Relaxed structures: Hf(0001) on Ti-ended Ti2AlC(0001) (211 MAX structure)

The metal film is strained to fit the substrate, and the learned potential PET-MAD placed it. DFT then relaxed the substrate's upper half and the film's two nearest planes, with the rest of the film rigid.

The substrate's slab alone (14 Al, 14 C and 28 Ti atoms), relaxed in r2SCAN+rVV10:
56
Lattice="1.5247 -7.9226 0 7.6235 -2.6409 0 0 0 32.7764" pbc="T T F"
Al 6.098 -8.803 5.5
Al 1.524 -6.162 5.5
Al 4.574 -6.162 5.5
Al 7.623 -6.162 5.5
Al 3.049 -3.521 5.5
Al 6.098 -3.521 5.5
Al 1.524 -0.88 5.5
Ti 7.623 -9.683 7.73
Ti 3.049 -7.043 7.73
Ti 6.098 -7.043 7.73
Ti 1.524 -4.402 7.73
Ti 4.573 -4.402 7.73
Ti 7.623 -4.402 7.73
Ti 3.049 -1.761 7.73
C 4.574 -7.923 8.892
C 7.623 -7.923 8.892
C 3.049 -5.282 8.892
C 6.098 -5.282 8.892
C 1.524 -2.641 8.892
C 4.574 -2.641 8.892
C 0 0 8.892
Ti 6.099 -8.803 10.03
Ti 1.525 -6.162 10.03
Ti 4.574 -6.162 10.03
Ti 7.624 -6.162 10.03
Ti 3.049 -3.521 10.03
Ti 6.099 -3.521 10.03
Ti 1.525 -0.88 10.03
Al 7.624 -9.683 12.305
Al 3.049 -7.042 12.305
Al 6.099 -7.042 12.305
Al 1.525 -4.401 12.305
Al 4.574 -4.401 12.305
Al 7.624 -4.401 12.305
Al 3.049 -1.761 12.305
Ti 6.098 -8.802 14.572
Ti 1.524 -6.161 14.572
Ti 4.573 -6.161 14.572
Ti 7.623 -6.161 14.572
Ti 3.049 -3.52 14.572
Ti 6.098 -3.52 14.572
Ti 1.524 -0.88 14.572
C 4.573 -7.922 15.747
C 7.623 -7.922 15.747
C 3.049 -5.281 15.747
C 6.098 -5.281 15.747
C 1.524 -2.641 15.747
C 4.573 -2.641 15.747
C -0.001 0 15.747
Ti 7.623 -9.683 16.864
Ti 3.049 -7.042 16.864
Ti 6.098 -7.042 16.864
Ti 1.524 -4.401 16.864
Ti 4.574 -4.401 16.864
Ti 7.623 -4.401 16.864
Ti 3.049 -1.761 16.864

The strained film alone (28 Hf atoms), relaxed in r2SCAN+rVV10:
28
Lattice="1.5247 -7.9226 0 7.6235 -2.6409 0 0 0 32.7764" pbc="T T F"
Hf 8.99 -10.259 19.025
Hf 6.594 -8.372 19.025
Hf 4.198 -6.486 19.025
Hf 7.03 -5.354 19.025
Hf 1.802 -4.6 19.025
Hf 4.634 -3.468 19.025
Hf 2.238 -1.581 19.025
Hf 8.331 -8.638 21.473
Hf 3.103 -7.884 21.473
Hf 5.935 -6.752 21.473
Hf 3.539 -4.865 21.473
Hf 6.371 -3.734 21.473
Hf 1.143 -2.979 21.473
Hf 3.975 -1.847 21.473
Hf 8.986 -10.269 24.166
Hf 6.59 -8.383 24.166
Hf 4.194 -6.496 24.166
Hf 7.026 -5.364 24.166
Hf 1.798 -4.61 24.166
Hf 4.63 -3.478 24.166
Hf 2.234 -1.592 24.166
Hf 8.333 -8.634 26.68
Hf 3.105 -7.88 26.68
Hf 5.937 -6.748 26.68
Hf 3.541 -4.861 26.68
Hf 6.372 -3.729 26.68
Hf 1.145 -2.975 26.68
Hf 3.976 -1.843 26.68
